Relaxed structures from a DFT study of these cases:
- an O vacancy with added 2 F near the interface of amorphous HfO2 on amorphous In2O3
- an O vacancy near the interface of amorphous HfO2 on amorphous In2O3

They can include metastable forms and reference structures, such as a clean host or a free molecule. Learned potentials proposed many of the starting structures, and made any amorphous part.

A periodic cell (F2Hf40In52O157), relaxed in r2SCAN:
251
Lattice="11 0 0 0 11 0 0 0 26.2338" pbc="T T T"
O 10.888 9.489 0.025
Hf 7.717 8.16 0.214
O 5.857 9.475 0.241
Hf 5.57 5.495 0.34
O 9.525 7.14 0.252
O 0.018 4.586 0.408
In 9.851 0.243 0.613
O 1.083 0.822 0.574
In 1.813 5.729 0.604
O 3.896 6.482 0.552
O 7.744 0.875 0.739
O 2.735 3.692 0.997
O 2.823 9.662 1.126
In 5.744 0.345 1.385
In 0.78 2.923 1.429
In 4.37 8.306 1.48
O 3.79 1.269 1.587
O 6.511 7.217 1.68
O 8.675 9.325 1.68
O 9.923 1.989 1.87
In 10.71 8.325 1.929
In 7.943 2.857 2.05
O 5.582 4.616 2.113
O 1.5 7.259 2.12
In 2.14 0.137 2.456
O 6.1 2.02 2.637
In 4.185 3.066 2.697
O 1.027 4.756 2.903
O 8.263 4.703 3.062
O 0.202 10.184 3.091
O 5.634 10.116 3.181
O 1.395 1.94 3.289
In 7.495 9.11 3.348
O 4.257 7.47 3.437
In 6.507 5.914 3.481
In 10.168 5.318 3.666
In 2.353 6.42 3.825
O 10.003 7.439 3.768
In 10.299 1.377 3.886
O 8.255 1.934 4.064
O 3.503 4.489 4.19
In 6.334 0.899 4.543
O 2.69 10.513 4.485
O 4.33 1.964 4.629
O 7.164 7.535 4.559
O 10.432 3.367 4.712
In 1.567 3.59 4.674
In 4.237 9 4.899
O 7.886 10.388 4.931
In 0.807 9.569 5.069
O 2.239 8.013 5.326
O 6.431 4.961 5.432
In 8.309 3.518 5.492
O 1.245 5.546 5.598
O 10.711 0.438 5.685
O 9.268 5.424 5.725
In 8.968 7.451 5.715
In 4.811 3.664 5.808
In 3.198 0.84 6.101
O 5.106 10.643 6.139
O 6.667 2.331 6.186
O 1.821 2.55 6.464
O 10.361 8.862 6.488
In 8.995 10.529 6.643
O 4.629 7.853 6.677
In 2.606 6.701 7.043
In 10.753 4.828 7.129
O 4.186 5.126 7.243
In 6.03 6.258 7.18
O 9.521 2.956 7.316
O 7.599 7.805 7.259
In 0.305 1.545 7.513
O 4.209 2.264 7.461
O 1.858 10.82 7.509
In 5.997 1.271 7.826
In 5.787 9.216 7.91
O 7.415 10.697 8.049
O 1.613 5.071 8.181
O 10.07 6.418 8.334
O 10.116 0.057 8.412
In 2.962 3.583 8.489
O 7.29 5.036 8.632
O 1.692 7.686 8.632
In 0.346 9.216 8.574
O 4.699 10.833 8.943
O 5.935 7.491 9.132
In 8.267 7.058 9.188
O 1.59 2.06 9.301
In 8.663 3.353 9.302
In 2.681 0.249 9.477
O 10.61 3.995 9.495
O 6.612 2.245 9.604
O 9.579 8.778 9.734
In 0.617 6.031 9.787
In 8.618 10.7 9.994
O 4.003 4.082 10.204
In 6.003 4.375 10.182
O 1.319 10.022 10.422
O 9.332 1.719 10.704
O 6.693 9.895 10.703
In 5.564 0.63 10.802
In 0.409 2.809 10.943
F 9.798 5.773 11.144
In 5.71 7.914 11.192
O 3.589 0.931 11.298
O 7.814 4.11 11.275
O 3.627 7.406 11.278
O 7.836 7.386 11.281
O 1.557 4.704 11.476
O 0.666 7.276 11.501
O 5.747 5.772 11.755
In 9.752 8.213 11.83
In 2.112 8.701 11.812
In 3.622 5.387 11.917
O 8.989 10.241 12.098
In 8.077 2.406 12.375
O 6.57 1.02 12.535
O 0.946 1.739 12.711
In 7.767 5.791 12.68
F 10.161 3.773 12.849
In 3.113 2.105 12.923
In 0.274 5.642 12.941
O 4.334 3.702 13.115
In 10.501 0.082 13.229
O 5.777 8.678 13.193
O 0.185 9.143 13.344
In 7.206 10.156 13.315
O 9.54 6.848 13.498
O 3.107 9.144 13.558
O 9.282 1.667 13.948
O 7.134 3.457 14.074
O 1.415 4.114 14.249
O 4.003 6.106 14.178
O 3.625 1.041 14.605
O 6.834 5.989 14.551
Hf 0.124 2.696 14.671
O 0.845 6.595 14.728
Hf 4.478 8.134 14.731
Hf 5.37 4.383 14.761
O 8.681 9.279 14.776
In 2.213 10.463 14.854
O 0.489 0.603 15.087
Hf 10.459 8.102 15.132
O 6.912 0.419 15.165
Hf 2.412 5.57 15.537
Hf 7.917 2.29 15.589
O 9.65 3.728 15.6
O 6.116 8.423 15.845
O 1.196 8.903 15.786
O 3.551 3.898 15.905
O 3.856 9.81 16.091
Hf 4.916 0.671 16.193
O 5.886 2.68 16.232
O 9.3 6.615 16.313
O 3.323 7.236 16.346
Hf 7.182 6.89 16.387
Hf 8.097 10.185 16.529
O 9.144 0.953 16.56
O 0.867 2.476 16.598
O 5.694 5.428 16.65
O 10.1 9.593 16.97
Hf 9.399 4.805 17.286
Hf 0.068 0.757 17.416
O 8.023 3.306 17.443
O 1.706 5.106 17.372
Hf 2.28 8.567 17.431
O 6.229 10.756 17.473
O 3.672 1.241 17.626
Hf 2.56 3.174 17.645
O 7.869 8.438 17.731
O 1.57 10.474 17.889
Hf 6.222 4.066 17.963
O 7.639 5.684 18.21
O 0.649 7.551 18.161
O 4.382 3.532 18.537
O 10.593 4.487 18.796
Hf 9.907 8.665 18.804
O 8.446 10.455 18.822
O 1.498 1.724 18.945
O 10.088 1.572 19.044
Hf 6.556 9.717 19.127
O 3.198 9.093 19.23
Hf 2.934 0.207 19.382
Hf 1.194 5.868 19.386
O 5.848 7.875 19.378
O 2.125 3.941 19.638
O 3.134 6.328 19.56
O 9.068 7.213 19.894
O 4.976 10.786 19.904
Hf 0.242 2.96 20.134
O 6.145 4.5 20.059
Hf 7.154 6.429 20.204
O 10.49 9.917 20.246
Hf 8.935 0.632 20.44
Hf 4.096 3.708 20.52
Hf 4.036 7.696 20.526
O 7.208 1.824 20.602
O 0.523 7.438 20.685
O 3.667 1.748 20.783
O 7.182 10.259 21.065
O 0.286 4.938 21.192
O 1.928 10.782 21.206
O 9.585 2.514 21.339
O 8.431 5.16 21.288
Hf 5.631 0.807 21.548
O 5.495 6.666 21.511
Hf 0.854 9.126 21.741
Hf 7.455 3.514 21.832
Hf 9.9 6.557 21.847
O 1.094 2.497 21.995
O 3.201 4.747 21.982
O 7.812 7.616 21.988
O 5.378 2.884 22.144
O 2.794 8.083 22.056
O 9.33 0.141 22.377
O 10.021 8.548 22.649
O 4.26 10.946 22.727
Hf 2.471 1.082 22.829
Hf 8.053 9.575 22.886
Hf 1.318 4.465 23.031
O 6.473 4.794 23.209
O 0.637 6.468 23.241
Hf 10.236 1.81 23.285
Hf 6.517 6.81 23.385
O 6.789 0.334 23.515
O 8.208 2.776 23.505
Hf 4.447 4.417 23.62
O 6.173 8.841 23.635
O 0.811 0.615 23.811
O 3.005 2.834 23.82
O 1.169 9.05 23.828
O 9.187 6.301 23.891
O 10.748 3.68 24.008
O 4.583 6.45 23.974
Hf 2.643 7.322 24.017
O 2.514 5.243 24.508
Hf 5.042 10.312 24.534
Hf 10.486 7.884 24.692
O 8.593 9.03 24.807
O 3.142 0.431 24.87
O 3.546 8.922 24.906
O 9.37 1.134 25.016
Hf 7.446 1.787 25.108
In 9.414 4.792 25.357
O 6.891 6.568 25.439
O 4.99 3.898 25.513
O 5.497 1.14 25.582
O 1.304 7.396 25.622
Hf 1.81 10.072 25.585
In 3.554 2.245 25.879
O 7.859 3.606 26.192

A periodic cell (F2Hf40In52O157), relaxed in r2SCAN:
251
Lattice="11 0 0 0 11 0 0 0 26.2338" pbc="T T T"
O 10.878 9.491 0.016
Hf 7.716 8.147 0.207
Hf 5.598 5.473 0.336
O 9.522 7.144 0.254
O 5.841 9.465 0.253
O 10.996 4.58 0.417
In 1.82 5.7 0.544
O 3.91 6.445 0.533
In 9.834 0.238 0.614
O 1.066 0.822 0.574
O 7.73 0.88 0.737
O 2.722 3.678 0.996
O 2.798 9.656 1.12
In 5.731 0.336 1.389
In 0.767 2.911 1.424
In 4.337 8.284 1.425
O 3.779 1.261 1.593
O 6.52 7.181 1.651
O 8.668 9.338 1.663
O 9.908 1.982 1.885
In 10.721 8.313 1.9
In 7.927 2.848 2.043
O 5.581 4.593 2.112
O 1.501 7.217 2.077
In 2.126 0.13 2.455
O 6.098 2.003 2.643
In 4.189 3.051 2.7
O 1.01 4.724 2.911
O 8.242 4.688 3.061
O 0.206 10.158 3.082
O 5.631 10.132 3.205
O 1.371 1.928 3.29
In 7.491 9.136 3.326
O 4.264 7.458 3.393
In 6.481 5.917 3.466
In 10.149 5.308 3.616
O 9.996 7.427 3.724
In 2.359 6.403 3.78
In 10.289 1.384 3.903
O 8.25 1.944 4.079
O 3.501 4.479 4.18
O 7.135 7.553 4.516
O 2.694 10.513 4.488
In 6.343 0.9 4.561
O 4.351 1.957 4.644
In 1.57 3.572 4.669
O 10.423 3.378 4.765
In 4.244 8.992 4.858
O 7.902 10.38 4.938
In 0.81 9.558 5.057
O 2.247 8.001 5.276
O 6.412 4.966 5.425
In 8.296 3.541 5.489
O 1.264 5.552 5.569
In 8.945 7.486 5.644
O 10.706 0.426 5.685
O 9.226 5.456 5.671
In 4.8 3.663 5.814
In 3.215 0.817 6.119
O 5.114 10.628 6.142
O 6.696 2.338 6.216
O 1.846 2.502 6.428
O 10.368 8.841 6.471
O 4.622 7.848 6.647
In 8.996 10.501 6.664
In 10.746 4.892 7.013
In 2.613 6.671 6.988
O 4.163 5.132 7.237
In 6.017 6.266 7.171
O 7.588 7.833 7.195
O 9.626 3.047 7.417
In 0.326 1.532 7.501
O 4.222 2.272 7.465
O 1.876 10.818 7.547
In 6.014 1.306 7.867
In 5.755 9.247 7.867
O 1.545 4.939 8.138
O 7.41 10.71 8.078
O 10.066 6.387 8.328
O 10.131 0.051 8.399
In 2.976 3.554 8.524
O 7.269 5.056 8.618
O 1.671 7.612 8.558
In 0.355 9.186 8.586
O 4.694 10.852 8.957
In 8.265 7.099 9.107
O 5.976 7.543 9.105
O 1.516 2.082 9.313
In 8.677 3.421 9.326
In 2.644 0.238 9.54
O 6.605 2.292 9.635
In 0.686 5.979 9.73
O 9.538 8.809 9.697
O 10.415 4.27 9.996
In 8.635 10.745 9.999
O 4.03 4.145 10.182
In 6.028 4.415 10.224
O 1.359 9.891 10.412
O 9.298 1.753 10.65
In 5.538 0.666 10.803
O 6.677 9.904 10.808
In 0.41 2.816 11.019
O 3.611 7.42 11.143
O 7.945 7.216 11.216
In 5.7 7.912 11.161
O 3.577 1.062 11.264
O 7.842 4.182 11.326
O 0.442 7.15 11.402
O 1.598 4.677 11.48
O 5.736 5.822 11.79
In 9.695 8.246 11.825
In 3.602 5.427 11.906
In 2.027 8.539 11.883
O 8.987 10.261 12.086
In 8.107 2.426 12.367
O 6.557 1.081 12.519
O 0.996 1.789 12.767
In 7.709 5.786 12.788
In 3.099 2.203 12.94
F 10.155 3.818 12.885
In 0.357 5.629 13.044
O 4.335 3.791 13.143
O 5.859 8.559 13.186
In 7.121 10.182 13.223
O 0.197 8.997 13.323
F 2.253 6.604 13.362
O 9.563 6.756 13.43
O 3.208 9.198 13.482
In 10.22 10.81 13.664
O 9.292 1.666 13.947
O 7.141 3.416 14.084
O 1.467 4.102 14.249
O 4.33 6.108 14.437
O 3.648 1.077 14.594
Hf 0.165 2.672 14.622
O 6.967 5.897 14.715
O 8.76 9.406 14.665
Hf 5.392 4.371 14.836
Hf 4.526 8.163 14.751
In 2.257 10.473 14.77
O 6.897 0.39 15.143
O 0.516 0.584 15.138
O 0.557 6.332 15.175
Hf 10.466 7.99 15.218
Hf 2.466 5.591 15.504
Hf 7.935 2.27 15.593
O 9.67 3.688 15.581
O 1.202 8.907 15.703
O 6.213 8.465 15.811
O 3.559 3.885 15.912
O 3.865 9.829 16.074
Hf 4.917 0.683 16.192
O 5.917 2.643 16.288
O 3.297 7.296 16.327
O 9.172 6.638 16.37
O 9.153 0.873 16.533
Hf 7.112 6.853 16.514
Hf 8.054 10.126 16.506
O 0.894 2.499 16.582
O 5.675 5.37 16.781
O 10.031 9.417 16.906
Hf 9.427 4.8 17.232
Hf 0.086 0.821 17.415
O 8.074 3.29 17.437
O 1.839 5.13 17.399
Hf 2.234 8.592 17.4
O 6.231 10.759 17.48
O 3.659 1.215 17.633
Hf 2.582 3.198 17.645
O 7.812 8.432 17.796
O 1.502 10.477 17.89
Hf 6.269 4.001 18.037
O 0.64 7.546 18.14
O 7.663 5.629 18.286
O 4.403 3.478 18.566
O 10.635 4.499 18.746
Hf 9.89 8.659 18.81
O 8.467 10.454 18.8
O 1.486 1.736 18.941
O 10.068 1.606 19.033
Hf 6.562 9.716 19.131
O 3.165 9.096 19.198
Hf 2.922 0.208 19.372
Hf 1.218 5.872 19.363
O 5.834 7.872 19.368
O 3.152 6.317 19.598
O 2.131 3.938 19.657
O 9.059 7.223 19.915
O 4.956 10.754 19.923
Hf 0.232 2.979 20.128
O 6.132 4.489 20.115
Hf 7.146 6.429 20.22
O 10.48 9.931 20.247
Hf 8.938 0.632 20.43
Hf 4.084 3.702 20.532
Hf 4.03 7.726 20.513
O 7.196 1.825 20.589
O 0.518 7.447 20.661
O 3.661 1.736 20.79
O 7.191 10.262 21.059
O 0.276 4.939 21.18
O 1.917 10.786 21.203
O 9.577 2.514 21.339
O 8.429 5.158 21.298
Hf 5.622 0.802 21.548
O 5.479 6.692 21.511
Hf 0.846 9.129 21.729
Hf 7.444 3.514 21.832
Hf 9.904 6.553 21.836
O 1.085 2.498 21.99
O 3.193 4.746 22
O 7.803 7.615 22.001
O 2.789 8.104 22.049
O 5.368 2.867 22.166
O 9.323 0.145 22.376
O 10.016 8.546 22.641
O 4.252 10.942 22.732
Hf 2.462 1.081 22.822
Hf 8.052 9.574 22.883
Hf 1.315 4.463 23.022
O 6.457 4.801 23.201
O 0.657 6.476 23.213
Hf 10.228 1.81 23.283
Hf 6.482 6.821 23.377
O 6.782 0.339 23.514
O 8.203 2.787 23.512
Hf 4.44 4.408 23.625
O 6.165 8.85 23.639
O 0.804 0.619 23.814
O 2.992 2.831 23.823
O 1.16 9.056 23.819
O 9.22 6.296 23.893
O 10.749 3.678 24.009
O 4.559 6.448 23.966
Hf 2.63 7.324 23.997
O 2.494 5.238 24.523
Hf 5.029 10.314 24.533
Hf 10.48 7.883 24.68
O 8.589 9.028 24.802
O 3.132 0.43 24.87
O 3.536 8.917 24.91
O 9.36 1.139 25.02
Hf 7.433 1.784 25.101
In 9.405 4.777 25.345
O 6.893 6.563 25.416
O 4.988 3.882 25.513
O 5.486 1.131 25.587
O 1.294 7.397 25.608
Hf 1.794 10.076 25.572
In 3.544 2.24 25.879
O 7.834 3.617 26.193

A periodic cell (F2Hf40In52O157), relaxed in r2SCAN:
251
Lattice="11 0 0 0 11 0 0 0 26.2338" pbc="T T T"
O 10.87 9.495 0.029
Hf 7.705 8.157 0.224
Hf 5.578 5.464 0.337
O 9.509 7.158 0.277
O 5.822 9.466 0.257
O 10.978 4.579 0.434
In 9.818 0.239 0.599
O 1.063 0.82 0.572
In 1.803 5.701 0.556
O 3.895 6.439 0.558
O 7.718 0.883 0.727
O 2.712 3.677 0.995
O 2.792 9.648 1.122
In 5.723 0.332 1.386
In 0.762 2.903 1.424
In 4.336 8.282 1.436
O 3.771 1.257 1.59
O 6.516 7.191 1.676
O 8.658 9.352 1.674
O 9.906 1.972 1.875
In 10.708 8.317 1.913
In 7.925 2.834 2.039
O 5.574 4.588 2.112
O 1.483 7.215 2.094
In 2.126 0.119 2.457
O 6.093 1.998 2.64
In 4.182 3.041 2.699
O 1.013 4.716 2.915
O 8.23 4.655 3.105
O 0.208 10.151 3.105
O 5.634 10.117 3.201
O 1.371 1.915 3.289
In 7.487 9.105 3.334
O 4.263 7.439 3.4
In 6.466 5.908 3.474
In 10.149 5.296 3.617
O 9.958 7.409 3.716
In 2.358 6.389 3.784
In 10.293 1.348 3.89
O 8.255 1.899 4.059
O 3.499 4.464 4.187
In 6.35 0.874 4.543
O 7.116 7.535 4.542
O 2.709 10.489 4.48
O 4.352 1.938 4.634
O 10.418 3.353 4.743
In 1.564 3.555 4.672
In 4.258 8.969 4.866
O 7.907 10.347 4.946
In 0.833 9.55 5.082
O 2.258 7.98 5.289
In 8.301 3.524 5.449
O 6.41 4.947 5.425
O 1.259 5.533 5.575
In 8.941 7.463 5.65
O 10.711 0.407 5.686
O 9.237 5.435 5.688
In 4.806 3.637 5.809
In 3.228 0.797 6.105
O 5.137 10.61 6.13
O 6.707 2.321 6.188
O 1.855 2.476 6.423
O 10.376 8.809 6.475
O 4.639 7.815 6.65
In 9.012 10.478 6.662
In 10.749 4.864 7.036
In 2.627 6.637 6.985
In 6.03 6.227 7.175
O 7.596 7.797 7.218
O 4.178 5.096 7.252
O 9.645 3.005 7.407
In 0.341 1.496 7.496
O 4.239 2.238 7.456
O 1.888 10.771 7.51
In 6.031 1.255 7.815
In 5.789 9.194 7.868
O 1.571 4.908 8.133
O 7.432 10.672 8.08
O 10.092 6.382 8.345
O 10.157 0.003 8.403
In 3 3.518 8.525
O 7.289 5.02 8.612
O 1.705 7.587 8.564
In 0.34 9.12 8.594
O 4.715 10.793 8.911
In 8.271 7.049 9.126
O 5.974 7.492 9.127
O 1.56 2.02 9.296
In 8.7 3.365 9.317
In 2.663 0.152 9.498
O 6.633 2.244 9.585
In 0.728 5.958 9.727
O 9.534 8.768 9.722
O 10.463 4.216 9.941
In 8.657 10.701 10.005
O 4.044 4.049 10.216
In 6.041 4.36 10.202
O 1.368 9.838 10.41
O 9.323 1.695 10.643
In 5.59 0.61 10.73
O 6.691 9.841 10.802
In 0.459 2.77 10.978
O 3.628 0.928 11.216
O 7.952 7.153 11.239
O 3.599 7.353 11.233
In 5.702 7.854 11.186
O 7.866 4.12 11.291
O 0.432 7.134 11.395
O 1.626 4.688 11.454
O 5.752 5.755 11.777
In 9.675 8.202 11.852
In 2.019 8.515 11.919
In 3.628 5.364 11.953
O 8.952 10.215 12.118
In 8.126 2.37 12.358
O 6.527 1.076 12.484
O 1.124 1.772 12.715
F 10.216 3.703 12.74
In 7.717 5.695 12.789
In 3.243 2.068 12.87
In 0.321 5.561 12.967
O 4.348 3.726 13.166
O 5.842 8.537 13.202
In 7.07 10.18 13.235
O 0.16 8.945 13.362
F 2.054 6.674 13.538
O 9.588 6.67 13.452
O 3.202 9.171 13.513
In 10.164 10.741 13.713
O 9.345 1.637 13.925
O 7.199 3.447 14.038
O 1.436 4.143 14.215
O 4.265 6.073 14.348
Hf 0.258 2.569 14.508
O 3.661 1.04 14.608
O 6.94 5.916 14.682
O 8.751 9.341 14.708
Hf 5.437 4.374 14.838
Hf 4.542 8.122 14.785
In 2.279 10.42 14.84
O 6.891 0.353 15.117
O 0.532 0.514 15.126
Hf 10.451 8.012 15.26
O 9.802 3.708 15.351
Hf 2.461 5.568 15.446
O 0.405 6.189 15.395
Hf 8.037 2.424 15.626
O 1.222 8.794 15.723
O 3.533 3.923 15.936
O 6.198 8.395 15.858
O 3.886 9.795 16.107
Hf 4.961 0.704 16.183
O 5.985 2.645 16.277
O 3.282 7.226 16.358
O 9.138 0.926 16.534
O 0.865 2.496 16.538
O 9.221 6.649 16.466
Hf 7.168 6.797 16.55
Hf 8.035 10.162 16.517
O 5.668 5.331 16.695
Hf 10.34 4.979 16.779
O 10.046 9.471 16.91
O 8.192 3.66 17.234
O 1.549 5.028 17.287
Hf 0.078 0.808 17.409
Hf 2.238 8.528 17.461
O 6.228 10.78 17.478
O 3.654 1.257 17.61
Hf 2.608 3.176 17.658
O 7.805 8.467 17.798
O 1.526 10.464 17.84
Hf 6.378 4.08 18.043
O 0.579 7.517 18.153
O 7.295 5.869 18.409
O 4.43 3.555 18.54
O 10.584 4.539 18.766
Hf 9.823 8.661 18.816
O 8.453 10.482 18.798
O 1.469 1.747 18.908
O 10.061 1.596 19.027
Hf 6.544 9.749 19.149
O 3.15 9.135 19.224
Hf 2.914 0.223 19.36
Hf 1.135 5.883 19.436
O 3.063 6.423 19.449
O 5.785 7.968 19.489
O 2.132 3.973 19.619
O 4.95 10.822 19.896
O 8.995 7.279 19.977
Hf 0.185 3.012 20.085
O 6.14 4.438 20.19
O 10.457 9.929 20.242
Hf 7.075 6.449 20.296
Hf 8.927 0.642 20.436
Hf 4.099 3.697 20.517
Hf 3.975 7.722 20.517
O 7.186 1.83 20.591
O 0.483 7.457 20.692
O 3.637 1.754 20.779
O 7.177 10.277 21.071
O 0.254 4.953 21.196
O 1.895 10.8 21.185
O 9.558 2.53 21.328
O 8.414 5.178 21.334
O 5.39 6.679 21.55
Hf 5.611 0.816 21.556
Hf 0.812 9.153 21.742
Hf 7.424 3.528 21.83
Hf 9.86 6.573 21.866
O 1.065 2.518 21.965
O 3.185 4.763 21.968
O 7.76 7.633 22.076
O 2.744 8.115 22.054
O 5.348 2.853 22.197
O 9.308 0.153 22.378
O 9.988 8.563 22.661
O 4.229 10.95 22.723
Hf 2.439 1.1 22.799
Hf 8.025 9.586 22.905
Hf 1.301 4.461 23.017
O 6.43 4.818 23.209
O 0.641 6.483 23.223
Hf 10.212 1.824 23.269
Hf 6.426 6.837 23.416
O 6.763 0.353 23.519
O 8.193 2.805 23.521
Hf 4.413 4.414 23.617
O 6.132 8.87 23.659
O 0.785 0.627 23.785
O 2.962 2.846 23.81
O 1.132 9.064 23.834
O 9.217 6.303 23.928
O 10.743 3.681 24.013
O 4.52 6.453 24.006
Hf 2.592 7.327 24.003
O 2.472 5.238 24.52
Hf 4.997 10.329 24.534
Hf 10.461 7.89 24.699
O 8.571 9.046 24.825
O 3.106 0.444 24.861
O 3.51 8.928 24.908
O 9.347 1.149 25.011
Hf 7.416 1.791 25.094
In 9.396 4.764 25.347
O 6.87 6.574 25.436
O 4.966 3.884 25.507
O 5.467 1.138 25.588
O 1.277 7.398 25.623
Hf 1.784 10.082 25.579
In 3.527 2.243 25.874
O 7.816 3.624 26.203

A periodic cell (F2Hf40In52O157), relaxed in HSE06:
251
Lattice="11 0 0 0 11 0 0 0 26.2338" pbc="T T T"
O 10.85 9.497 0.042
O 9.494 7.17 0.315
Hf 7.69 8.123 0.256
O 5.76 9.445 0.303
O 10.968 4.539 0.426
Hf 5.552 5.493 0.363
In 9.802 0.231 0.609
O 1.033 0.841 0.571
In 1.771 5.671 0.564
O 3.854 6.438 0.559
O 7.714 0.848 0.728
O 2.695 3.66 0.998
O 2.717 9.684 1.107
In 5.716 0.331 1.4
In 0.748 2.886 1.425
In 4.215 8.299 1.388
O 3.767 1.266 1.609
O 6.518 7.105 1.652
O 8.626 9.331 1.706
O 9.895 1.941 1.902
In 10.704 8.312 1.918
In 7.934 2.819 2.037
O 5.565 4.593 2.132
O 1.47 7.195 2.084
In 2.099 0.136 2.457
O 6.106 2.004 2.632
In 4.194 3.053 2.698
O 1.001 4.711 2.915
O 8.275 4.651 3.054
O 0.212 10.132 3.105
O 5.653 10.188 3.245
O 1.346 1.922 3.292
In 6.566 5.88 3.449
O 4.192 7.558 3.361
In 7.474 9.169 3.372
In 10.16 5.294 3.623
O 10.016 7.394 3.738
In 2.353 6.418 3.779
In 10.286 1.39 3.923
O 8.255 1.947 4.087
O 3.487 4.487 4.173
O 7.174 7.533 4.489
O 2.683 10.524 4.497
In 6.349 0.919 4.554
O 4.362 1.987 4.638
In 1.574 3.573 4.66
O 10.431 3.373 4.782
In 4.226 9.017 4.865
O 7.899 10.394 4.975
In 0.816 9.557 5.067
O 2.246 7.999 5.295
O 6.418 4.972 5.419
In 8.311 3.531 5.495
O 1.274 5.545 5.573
In 8.961 7.466 5.638
O 10.704 0.418 5.69
O 9.235 5.438 5.679
In 4.804 3.686 5.797
In 3.228 0.837 6.102
O 5.113 10.653 6.135
O 6.705 2.351 6.202
O 1.845 2.486 6.404
O 10.369 8.831 6.465
O 4.656 7.867 6.635
In 9.016 10.486 6.675
In 10.76 4.876 7.01
In 2.616 6.664 6.976
O 4.175 5.155 7.222
In 6.031 6.27 7.164
O 7.61 7.795 7.192
O 4.237 2.293 7.443
O 9.663 3.037 7.441
In 0.351 1.51 7.496
O 1.902 10.824 7.537
In 6.022 1.293 7.82
In 5.785 9.242 7.857
O 1.559 4.919 8.138
O 7.429 10.702 8.072
O 10.069 6.346 8.342
O 10.164 0.023 8.401
In 3.004 3.557 8.518
O 1.664 7.596 8.532
O 7.285 5.051 8.62
In 0.368 9.176 8.604
O 4.726 10.839 8.913
In 8.277 7.081 9.107
O 5.999 7.556 9.111
O 1.566 2.062 9.299
In 8.716 3.396 9.345
In 2.685 0.208 9.505
O 6.621 2.272 9.583
In 0.699 5.978 9.709
O 9.559 8.791 9.711
O 10.451 4.248 10.018
In 8.661 10.715 10.009
O 4.064 4.112 10.175
In 6.057 4.381 10.197
O 1.427 9.857 10.395
O 9.296 1.71 10.641
In 5.61 0.64 10.73
O 6.702 9.874 10.789
In 0.494 2.811 10.989
O 3.656 0.986 11.207
O 7.98 7.178 11.223
O 3.626 7.371 11.209
In 5.718 7.878 11.171
O 7.855 4.128 11.313
O 1.642 4.71 11.448
O 0.458 7.16 11.377
O 5.769 5.786 11.753
In 9.702 8.217 11.843
In 3.647 5.384 11.911
In 2.049 8.521 11.889
O 8.967 10.215 12.117
In 8.131 2.385 12.376
O 6.554 1.074 12.48
O 1.143 1.84 12.719
F 10.201 3.731 12.799
In 7.732 5.732 12.767
In 3.251 2.077 12.885
In 0.344 5.573 12.942
O 4.322 3.756 13.147
O 5.841 8.572 13.181
In 7.084 10.188 13.22
O 9.621 6.671 13.425
O 0.159 8.962 13.359
F 2.098 6.64 13.5
O 3.193 9.155 13.498
In 10.148 10.737 13.74
O 9.35 1.636 13.925
O 7.206 3.404 14.068
O 1.372 4.176 14.261
O 4.301 6.085 14.364
Hf 0.218 2.58 14.524
O 3.662 1.013 14.584
O 6.974 5.888 14.657
O 8.75 9.333 14.69
Hf 5.461 4.344 14.822
Hf 4.556 8.127 14.781
In 2.281 10.408 14.815
O 6.906 0.333 15.125
O 0.553 0.527 15.097
Hf 10.45 8.021 15.246
Hf 2.511 5.571 15.423
O 0.47 6.252 15.398
O 9.761 3.674 15.487
Hf 7.987 2.336 15.66
O 1.211 8.832 15.727
O 6.229 8.361 15.839
O 3.535 3.914 15.922
O 3.888 9.783 16.078
Hf 4.948 0.689 16.177
O 5.893 2.606 16.189
O 3.281 7.242 16.346
O 9.24 6.607 16.44
O 9.171 0.842 16.504
O 0.878 2.495 16.536
Hf 7.188 6.755 16.541
Hf 8.028 10.107 16.516
Hf 10.479 5.022 16.749
O 5.711 5.287 16.665
O 10.014 9.377 16.905
O 1.601 5.036 17.276
Hf 0.084 0.816 17.407
O 8.037 3.32 17.395
Hf 2.217 8.523 17.451
O 6.226 10.755 17.47
O 3.634 1.224 17.6
Hf 2.611 3.164 17.645
O 7.788 8.424 17.812
O 1.488 10.447 17.872
Hf 6.344 4.035 18.063
O 0.577 7.485 18.158
O 7.306 5.809 18.402
O 4.415 3.504 18.559
O 10.612 4.537 18.731
Hf 9.809 8.629 18.83
O 8.448 10.443 18.799
O 1.476 1.748 18.902
O 10.075 1.558 19.032
Hf 6.533 9.73 19.146
O 3.151 9.126 19.203
Hf 2.902 0.209 19.365
Hf 1.138 5.874 19.457
O 3.056 6.42 19.475
O 5.778 7.95 19.494
O 2.126 3.964 19.618
O 4.944 10.802 19.907
O 8.97 7.257 19.992
Hf 0.181 2.999 20.077
O 6.111 4.42 20.203
Hf 7.064 6.426 20.288
O 10.434 9.9 20.258
Hf 8.923 0.615 20.438
Hf 4.083 3.67 20.533
Hf 3.963 7.729 20.524
O 7.183 1.806 20.631
O 0.448 7.442 20.692
O 3.622 1.725 20.797
O 7.17 10.254 21.072
O 0.235 4.926 21.188
O 1.881 10.775 21.19
O 9.572 2.485 21.325
O 8.389 5.158 21.344
O 5.374 6.675 21.543
Hf 5.612 0.788 21.567
Hf 7.388 3.517 21.849
Hf 0.787 9.134 21.753
Hf 9.841 6.551 21.88
O 1.064 2.499 21.96
O 3.172 4.737 21.974
O 7.746 7.599 22.102
O 2.716 8.111 22.055
O 5.33 2.83 22.204
O 9.298 0.121 22.383
O 9.966 8.529 22.678
O 4.22 10.937 22.737
Hf 2.446 1.095 22.789
Hf 8.009 9.559 22.917
Hf 1.293 4.442 23.009
O 6.394 4.81 23.21
O 0.65 6.462 23.191
Hf 10.207 1.79 23.262
Hf 6.371 6.835 23.412
O 6.749 0.329 23.528
O 8.19 2.78 23.521
Hf 4.385 4.405 23.639
O 6.103 8.866 23.659
O 0.796 0.599 23.786
O 2.953 2.834 23.818
O 1.093 9.037 23.852
O 10.745 3.639 24.005
O 9.254 6.257 23.962
O 4.474 6.45 24.001
Hf 2.546 7.313 24.01
O 2.453 5.218 24.513
Hf 4.971 10.316 24.55
Hf 10.431 7.868 24.723
O 8.537 9.006 24.834
O 3.109 0.462 24.87
O 3.457 8.936 24.92
O 9.346 1.115 25.009
Hf 7.42 1.756 25.097
In 9.405 4.689 25.326
O 6.837 6.571 25.422
O 4.957 3.891 25.526
Hf 1.738 10.131 25.546
O 5.468 1.119 25.605
O 1.227 7.334 25.619
In 3.538 2.246 25.887
O 7.849 3.567 26.201
